Relaxed structures: amorphous Ga52Mg25Zn15Ge8 oxide

A learned potential made each cell by melting and quenching, and DFT then relaxed it at 0 K.

A cell of the glass, with its volume free (Ga22Ge3Mg11O56Zn6), relaxed in r2SCAN+rVV10:
98
Lattice="10.4514 0 0 0 10.4514 0 0 0 10.4514" pbc="T T T"
O 2.688 8.607 0.079
Zn 4.53 9.257 0.093
O 6.332 10.147 0.085
O 9.79 1.78 0.193
O 1.343 4.048 0.289
O 9.125 4.308 0.283
Ga 1.548 9.968 0.32
O 6.433 5.196 0.38
O 3.49 6.264 0.431
Mg 3.172 4.376 0.559
O 8.246 7.288 0.73
O 0.535 6.591 0.801
O 2.236 1.132 0.986
Mg 5.863 3.346 1.064
Ge 5.177 6.217 1.189
Ga 2.148 7.241 1.322
Ge 8.665 2.576 1.413
Ga 8.041 5.529 1.389
O 0.129 9.505 1.411
O 5.114 1.746 1.847
Ga 6.186 0.27 1.906
O 4.544 4.514 1.933
Mg 0.309 4.871 1.917
Mg 9.717 7.734 1.877
O 8.076 0.935 2.052
O 4.414 9.745 2.064
O 7.525 3.719 2.319
Ga 3.463 0.994 2.53
O 10.159 3.048 2.566
O 5.784 6.721 2.716
O 9.233 5.913 2.816
O 1.965 5.187 2.862
O 1.955 7.861 3.048
Zn 5.029 8.324 3.278
Ga 3.542 4.271 3.441
Mg 0.814 9.596 3.365
O 6.688 9.643 3.402
O 3.182 2.531 3.629
O 9.421 8.659 3.707
Ga 8.483 10.318 3.682
O 2.472 0.116 3.926
O 10.158 0.697 3.994
Ge 10.325 2.395 4.192
Zn 7.432 4.33 4.294
Ga 1.928 6.402 4.343
Mg 9.141 6.894 4.61
O 3.513 5.479 4.85
O 7.519 0.886 5.084
O 5.76 3.818 5.091
O 4.791 8.506 5.192
Mg 2.968 9.244 5.248
Mg 2.831 1.687 5.346
O 9.013 3.112 5.253
Ga 6.15 9.919 5.257
O 1.061 2.733 5.487
O 0.461 5.566 5.511
O 7.821 5.815 5.481
O 1.794 7.793 5.655
O 4.765 0.593 5.917
Mg 5.799 2.237 6.199
Ga 4.567 4.764 6.157
Ga 10.355 3.962 6.474
O 7.103 8.931 6.479
Ga 8.539 1.494 6.554
O 9.757 0.072 6.785
O 2.329 0.247 6.778
O 3.911 3.055 6.763
Ga 0.804 6.885 6.899
O 9.495 7.479 6.852
Zn 5.635 7.656 6.945
Ga 8.18 5.859 7.271
Ga 8.717 9.07 7.344
O 4.68 5.978 7.523
Ga 4.017 10.391 7.541
O 7 1.463 7.623
Ga 0.794 0.836 7.738
O 9.704 2.472 7.768
O 7.284 4.252 7.963
O 9.803 5.004 7.987
O 4.385 8.747 8.19
O 1.658 6.443 8.425
O 7.085 6.889 8.362
Ga 3.607 2.703 8.541
O 1.807 2.238 8.687
Zn 3.342 7.208 8.817
O 4.551 1.091 8.895
Mg 5.872 5.21 8.915
Ga 8.561 3.472 9.035
O 8.316 9.363 9.131
O 0.605 10.282 9.249
Ga 6.442 1.082 9.32
Mg 0.433 5.498 9.635
O 4.471 3.804 9.686
Ga 7.24 8.007 9.861
O 7.327 2.464 10.29
Ga 1.111 2.282 10.445
O 5.515 7.582 10.446
Zn 9.373 10.284 10.436

A cell of the glass, with its volume free (Ga22Ge4Mg10O58Zn7), relaxed in r2SCAN+rVV10:
101
Lattice="10.579 0 0 0 10.579 0 0 0 10.579" pbc="T T T"
O 3.82 7.718 0.059
Ga 7.881 8.217 0.082
Ga 0.24 2.379 0.217
Mg 8.791 4.752 0.278
O 0.909 6.875 0.302
O 4.382 2.791 0.384
O 7.744 6.44 0.374
O 2.422 4.686 0.482
Mg 3.049 9.284 0.612
O 7.127 1.015 0.782
O 4.417 0.017 1.041
O 1.797 1.775 1.006
Ga 0.223 8.59 1.089
Mg 3.645 6.115 1.237
Zn 6.116 2.69 1.301
O 9.455 2.268 1.488
Ga 2.913 3.232 1.537
O 10.363 10.36 1.477
O 7.433 4.045 1.593
O 7.871 9.247 1.626
Ga 6.723 5.763 1.752
Ga 8.669 0.48 1.862
O 9.859 4.888 2.036
Ga 0.695 5.994 1.969
O 1.928 8.974 2.132
O 5.055 5.567 2.385
Mg 1.427 0.329 2.54
O 10.299 7.523 2.535
Ga 4.815 0.339 2.828
Ga 8.88 3.526 2.847
O 2.308 6.223 2.781
O 5.362 2.097 3.002
O 2.375 3.278 3.21
O 7.303 6.842 3.228
Ga 7.356 8.678 3.275
O 3.165 0.254 3.622
O 8.409 0.957 3.66
Ga 2.281 7.849 3.664
O 5.977 9.782 3.833
Zn 9.239 6.944 3.954
O 7.522 3.855 4.202
Zn 5.314 6.222 4.162
O 10.188 3.148 4.267
O 0.717 0.263 4.522
Ga 5.969 2.856 4.559
O 3.924 7.579 4.552
O 8.677 8.828 4.642
Ga 3.015 3.935 4.726
Ga 9.823 1.448 4.789
O 4.774 4.287 5.09
O 1.138 8.1 5.142
Mg 7.453 0.055 5.318
Ga 2.505 0.581 5.3
O 9.525 5.704 5.383
Zn 4.881 8.927 5.424
Ga 10.304 9.335 5.445
Ga 0.246 4.404 5.503
Ga 7.821 5.038 5.627
O 1.91 5.187 5.591
O 6.208 1.58 5.808
O 2.775 2.376 5.804
O 6.475 6.217 5.781
O 9.292 0.456 6.246
O 3.679 10.178 6.39
O 6.385 9.436 6.599
Zn 1.766 6.959 6.691
Mg 5.057 5.356 6.792
O 0.304 3.244 6.964
O 7.972 3.732 6.964
Mg 5.407 0.531 7.221
O 1.584 0.521 7.313
O 10.352 8.934 7.335
Ga 1.892 2.422 7.417
O 5.176 7.029 7.836
Ga 6.7 8.096 7.812
O 8.212 7.061 7.942
Mg 10.32 0.207 7.975
O 5.199 3.802 7.993
O 2.789 8.107 8.009
Ge 6.792 3.113 8.135
O 0.35 6.322 8.137
Ge 2.83 9.904 8.14
Zn 9.574 3.533 8.305
Ge 9.789 7.638 8.371
O 2.86 5.549 8.51
O 6.699 1.396 8.55
O 4.313 0.155 8.821
O 2.657 2.736 8.993
Ge 4 6.877 9.133
O 9.993 1.571 9.297
O 7.866 3.58 9.496
Ga 3.948 4.04 9.518
O 6.719 8.986 9.484
Ga 1.274 5.499 9.654
O 2.016 10.138 9.754
Zn 8.191 1.606 9.927
O 10.549 4.134 9.957
O 9.624 8.513 9.956
O 4.847 5.538 10.129
Mg 3.205 1.216 10.205
Mg 5.821 10.572 10.188

A cell of the glass, with its volume free (Ga22Ge3Mg11O56Zn6), relaxed in r2SCAN+rVV10:
98
Lattice="10.4906 0 0 0 10.4906 0 0 0 10.4906" pbc="T T T"
Mg 5.088 2.268 0.004
O 2.205 10.234 0.049
O 4.862 5.821 0.066
O 0.291 8.569 0.107
Ga 2.216 4.213 0.19
Mg 7.519 0.221 0.701
O 2.9 2.413 0.687
O 0.7 5.316 0.666
Ga 3.695 9.149 0.685
Ge 9.359 5.008 0.852
O 9.196 6.811 1.009
O 2.797 7.496 1.003
O 7.425 5.023 1.127
Ga 0.942 7.14 1.192
Mg 10.209 10.191 1.225
O 5.506 3.341 1.593
O 3.055 4.865 1.817
Ga 4.126 6.429 1.793
Zn 7.665 7.772 1.891
Ga 2.516 1.001 1.993
O 7.513 1.604 2.027
O 9.331 3.703 2.035
O 5.702 7.486 2.1
O 0.737 0.975 2.223
Ga 7.317 3.401 2.217
O 8.422 9.626 2.233
O 3.739 10.073 2.227
Ga 4.025 3.545 2.62
O 0.74 7.311 3.048
Mg 10.434 2.488 3.162
O 3.523 1.894 3.299
Ga 7.906 0.551 3.462
O 3.791 6.796 3.789
O 7.799 7.124 3.766
O 7.079 3.693 4.02
Ga 5.755 7.461 3.966
Ga 9.638 7.18 4.068
O 1.316 3.338 4.199
Mg 4.111 10.233 4.204
O 9.239 1.483 4.343
O 4.228 3.961 4.5
Ga 2.037 7.626 4.468
O 9.501 5.414 4.621
O 6.559 0.677 4.731
Ga 7.671 5.21 4.82
O 2.43 9.337 4.791
Mg 5.756 2.519 4.877
O 5.397 8.911 4.95
Ga 2.818 2.647 5.005
Zn 0.715 4.786 5.245
O 5.948 6.051 5.201
Ga 4.004 5.615 5.42
O 10.417 8.121 5.41
O 3.624 1.065 5.66
O 2.159 6.196 5.743
Ga 6.713 9.646 6.037
Ga 9.359 1.27 6.133
Zn 1.935 10.461 6.222
O 0.645 1.5 6.49
O 8.533 10.129 6.521
O 2.735 3.508 6.68
O 7.464 7.907 6.725
O 5.57 2.858 6.763
O 7.623 4.835 6.797
Ga 9.396 8.341 6.908
O 0.214 4.537 7.166
Ga 6.468 6.397 7.176
Zn 4.571 1.153 7.314
O 4.655 5.888 7.391
Ga 1.154 3.009 7.463
O 5.862 10.26 7.56
O 8.563 2.106 7.709
Ga 7.075 3.204 7.66
Mg 1.309 6.143 7.746
Mg 4.124 3.938 7.992
Mg 9.109 5.216 8.016
O 9.875 6.945 8.107
O 2.3 10.448 8.128
O 10.326 9.508 8.181
Zn 8.717 0.082 8.608
O 2.114 7.694 8.6
O 3.985 2.131 8.858
O 7.246 6.295 9.024
O 2.679 4.982 9.081
Ge 1.356 9.179 9.085
Mg 3.751 6.752 9.157
O 1.085 2.588 9.28
O 6.196 3.668 9.298
Ga 5.935 9.59 9.256
Ga 2.471 1.327 9.491
O 9.129 4.283 9.725
Mg 9.024 7.738 9.695
O 4.603 8.469 9.741
O 7.696 9.182 9.729
Zn 9.673 2.476 9.776
Ge 6.431 5.218 10.17
O 9.242 0.788 10.36
O 5.728 0.46 10.479

A cell of the glass, with its volume free (Ga22Ge4Mg10O57Zn6), relaxed in r2SCAN+rVV10:
99
Lattice="10.4639 0 0 0 10.4639 0 0 0 10.4639" pbc="T T T"
Ga 1.16 4.956 0.14
Ga -0.001 0.559 0.164
O 3.922 0.771 0.197
Ga 1.416 8.2 0.231
O 2.068 3.286 0.534
O 8.488 7.332 0.507
O 7.06 0.172 0.835
Ga 5.917 2.034 0.841
Ga 8.942 3.108 0.782
Mg 8.588 9.165 0.856
O 9.934 4.654 0.985
O 0.165 9.378 1.037
O 4.875 3.647 1.108
Ga 4.551 7.775 1.111
O 9.64 1.538 1.478
O 5.272 6.166 1.521
O 2.729 8.115 1.62
O 2.357 5.55 1.707
Ga 9.305 6.269 1.734
O 7.389 3.005 1.796
Ga 3.191 3.912 1.82
Mg 3.604 0.101 2.163
O 5.11 9.089 2.321
O 1.772 0.65 2.437
O 5.275 1.203 2.403
Mg 6.436 4.69 2.407
Ge 6.525 10.197 2.484
O 0.222 7.067 2.669
O 7.872 8.951 2.815
O 7.892 5.896 2.931
Mg 0.679 9.569 3.04
Ge 2.098 6.864 3.062
Mg 8.772 1.914 3.332
O 3.092 3.113 3.435
Ga 1.538 2.095 3.483
O 10.45 2.994 3.768
O 7.195 0.686 3.919
O 3.881 6.756 4.008
Ga 7.469 7.273 4.052
Zn 5.538 1.906 4.177
O 5.584 3.954 4.193
O 1.714 8.315 4.191
O 9.844 0.191 4.323
Zn 4.579 8.495 4.313
O 3.943 10.304 4.327
O 1.778 5.669 4.46
Mg 3.651 4.604 4.557
O 8.109 3.287 4.845
Ga 8.236 9.712 4.821
Mg 0.271 7.032 4.951
O 6.413 8.601 4.973
O 8.902 7.863 5.146
O 1.863 1.432 5.273
Ga 9.872 3.814 5.326
Ge 6.758 4.171 5.514
O 6.986 5.908 5.552
Ge 3.389 0.668 5.741
Ga 2.908 6.676 5.83
Ga 0.181 0.855 5.886
O 4.69 1.853 5.948
O 9.904 5.52 5.914
O 3.695 5.09 6.392
O 10.155 2.465 6.603
Ga 8.373 6.514 6.69
O 8.098 10.139 6.671
O 1.386 7.243 6.817
O 3.92 7.935 6.93
Zn 6.343 9.134 6.927
O 0.45 9.91 7.027
O 6.448 3.474 7.148
O 3.117 10.402 7.28
Ga 2.013 8.87 7.491
Ga 5.252 2.013 7.792
Ga 9.34 9.385 7.82
O 6.665 7.38 7.864
Zn 2.986 4.403 7.983
O 9.321 7.588 7.958
O 5.721 0.149 8.117
O 8.629 5.187 8.073
Mg 0.234 6.11 8.07
Ga 4.869 7.128 8.314
Mg 0.098 2.827 8.433
O 3.628 2.626 8.455
Ga 7.541 3.814 8.724
O 1.158 4.436 8.702
O 4.106 5.639 9.125
Mg 4.08 9.928 9.162
Zn 7.296 0.558 9.262
Zn 7.893 6.668 9.348
O 2.22 9.077 9.311
O 1.029 1.369 9.386
O 8.903 2.74 9.433
O 6.311 2.31 9.458
O 9.023 10.177 9.493
O 4.887 8.261 9.843
Ga 2.714 1.919 9.901
O 0.802 6.661 9.988
O 6.95 4.973 10.051
Ga 5.206 5.122 10.453

A cell of the glass, with its volume free (Ga22Ge3Mg11O57Zn7), relaxed in r2SCAN+rVV10:
100
Lattice="10.83 0 0 0 10.83 0 0 0 10.83" pbc="T T T"
O 2.557 1.687 0.036
Ga 4.333 1.274 0.064
O 8.239 2.922 0.346
O 10.586 4.849 0.3
O 9.262 7.879 0.278
O 5.68 6.736 0.583
Mg 4.8 8.61 0.569
Ga 3.851 5.721 0.939
O 4.632 10.577 0.989
O 3.212 7.476 1.111
Ga 8.365 4.575 1.221
Zn 1.493 8.417 1.235
O 4.57 2.805 1.29
Ga 8.436 1.401 1.377
O 2.312 4.583 1.435
Ga 2.61 2.755 1.581
Ga 0.536 5.177 2.019
O 0.367 6.997 2.149
Ga 9.462 7.766 2.087
O 6.769 1.411 2.288
Ga 6.225 6.798 2.326
O 6.836 4.364 2.423
Ge 5.861 2.906 2.486
Zn 5.56 10.563 2.57
O 9.464 4.648 2.681
O 5.4 8.502 2.725
O 9.574 1.45 2.795
O 4.509 5.936 2.834
O 7.986 6.842 2.818
O 2.101 1.706 2.924
O 2.243 8.986 3.025
Ga 3.643 7.75 3.083
O 9.994 9.13 3.238
Zn 10.037 3.053 3.72
O 0.828 4.23 3.679
Mg 9.702 0.016 4.072
O 5.033 2.938 4.054
Mg 8.131 5.263 4.12
Ga 0.793 8.849 4.156
O 5.723 10.694 4.419
Ga 1.927 1.222 4.626
Mg 4.691 4.917 4.557
O 4.041 7.811 4.973
O 0.687 10.683 4.98
O 6.411 5.546 5.06
Ga 5.051 1.414 5.196
O 1.066 7.374 5.193
Ga 5.393 9.067 5.211
Ge 1.515 4.425 5.275
O 2.989 5.328 5.373
O 9.004 3.306 5.456
O 8.468 0.215 5.577
O 3.408 0.778 5.614
O 7.124 8.373 5.692
O 1.453 2.703 5.754
O 8.841 6.044 6.195
Ga 2.669 7.277 6.195
Mg 8.012 1.879 6.428
Ga 7.066 6.53 6.407
O 9.905 8.898 6.358
O 0.466 5.141 6.473
Ge 8.316 9.544 6.464
O 6.106 1.921 6.562
Mg 10.549 7.087 6.682
Ga 9.636 4.436 6.773
O 4.965 9.515 6.958
Mg 0.552 10.177 7.019
O 2.045 8.865 7.161
Zn 3.314 10.375 7.233
O 3.898 3.492 7.537
Zn 2.254 2.392 7.584
O 2.923 6.576 7.941
O 1.955 0.604 8.047
Ga 5.463 2.728 8.087
O 6.372 6.884 8.053
O 7.611 9.722 8.068
Ga 6.02 8.669 8.187
O 8.29 1.972 8.379
O 6.518 4.139 8.553
O 9.635 4.317 8.631
Ga 3.178 4.882 8.582
O 10.73 7.253 8.687
O 10.357 10.437 8.692
O 1.663 3.85 8.803
Mg 1.758 7.917 8.876
Ga 9.363 0.924 9.407
O 5.434 1.439 9.447
Ga 8.036 3.599 9.395
Mg 6.098 5.765 9.72
Ga 0.22 3.632 9.827
Zn 10.185 8.887 9.795
O 5.529 9.249 9.784
Zn 6.693 10.777 9.779
Mg 1.325 0.413 9.907
Mg 9.648 6.246 9.97
O 4.215 5.083 10.076
O 10.742 1.868 10.2
O 7.932 5.35 10.445
O 1.362 9.247 10.365
O 8.327 0.185 10.815

A cell of the glass, with its volume free (Ga22Ge3Mg11O56Zn6), relaxed in r2SCAN+rVV10:
98
Lattice="10.4385 0 0 0 10.4385 0 0 0 10.4385" pbc="T T T"
O 7.032 3.282 0.009
O 9.562 5.16 0.246
O 9.351 1.909 0.334
O 6.223 6.107 0.381
O 0.568 10.241 0.426
Mg 4.296 5.352 0.467
O 1.133 7.394 0.654
Zn 5.604 10.162 0.786
O 4.435 3.323 0.891
Ga 10.262 8.628 0.902
O 3.583 9.913 0.921
Mg 7.792 4.948 0.986
Ga 0.768 5.606 1.122
Zn 3.021 7.901 1.13
Mg 2.477 3.009 1.181
Ga 7.858 2.049 1.46
O 2.586 5.064 1.632
Ga 0.075 1.021 1.774
O 6.2 1.277 1.875
Ga 6.387 7.2 1.865
O 6.768 8.99 1.935
O 0.759 2.722 2.236
O 4.595 7.123 2.404
O 8.833 0.767 2.595
Ga 5.019 2.552 2.571
O 8.184 3.557 2.564
O 3.304 1.832 2.739
Ga 2.975 10.411 2.683
O 7.641 6.206 2.751
O 9.702 8.471 2.777
O 0.009 5.408 2.868
Ga 8.174 9.557 2.971
O 2.514 8.472 3.053
O 1.19 0.277 3.221
Ga 9.943 3.68 3.239
O 5.14 4.33 3.2
Ga 3.433 5.05 3.292
Zn 6.963 4.702 3.792
Mg 9.306 6.718 3.796
O 4.458 9.829 3.789
Ge 4.035 7.967 3.919
Mg 1.691 2.076 4.04
Mg 0.915 8.918 4.179
O 2.335 4.053 4.416
O 5.732 2.031 4.583
O 3.251 6.388 4.578
Ga 5.797 0.24 4.727
O 7.413 9.723 4.72
O 10.408 2.834 4.859
O 0.503 6.884 5.207
O 5.232 7.729 5.156
O 8.322 7.113 5.519
O 7.487 4.263 5.573
O 2.806 1.549 5.721
Ga 1.82 5.726 5.698
O 10.13 9.442 5.699
O 2.214 9.277 5.771
Ga 3.166 3.276 5.936
Ga 6.217 3.07 6.084
Ga 8.589 10.292 6.129
O 4.697 4.208 6.186
Mg 6.758 8.163 6.177
Mg 4.634 6.215 6.324
O 8.235 1.578 6.379
Ga 9.904 2.402 6.54
Zn 3.582 10.41 6.485
Ga 9.815 7.45 6.641
O 5.518 10.255 6.618
Mg 7.73 5.694 6.8
O 1.811 4.157 6.936
Ge 1.056 9.748 7.033
O 2.856 6.469 7.266
O 0.333 0.871 7.503
O 6.186 6.689 7.452
O 8.129 8.963 7.452
O 9.429 5.916 7.681
O 6.248 2.54 7.898
O 0.513 8.299 7.922
Ga 6.019 0.673 8.183
O 9.772 3.156 8.26
O 2.624 9.822 8.328
Ga 2.763 4.923 8.377
Mg 2.289 7.76 8.718
O 4.381 4.509 9.046
Ga 10.15 4.881 8.969
O 7.675 0.557 9.09
Zn 8.144 2.504 9.078
Zn 5.533 7.09 9.198
Ge 7.829 9.226 9.198
Mg 0.275 1.486 9.427
O 4.789 1.117 9.503
O 6.085 9.04 9.495
O 1.434 5.043 9.624
Ga 5.287 3.016 9.697
Ga 3.02 0.452 9.823
O 3.693 7.091 9.933
O 2.047 1.95 10.042
O 8.772 8.331 10.3
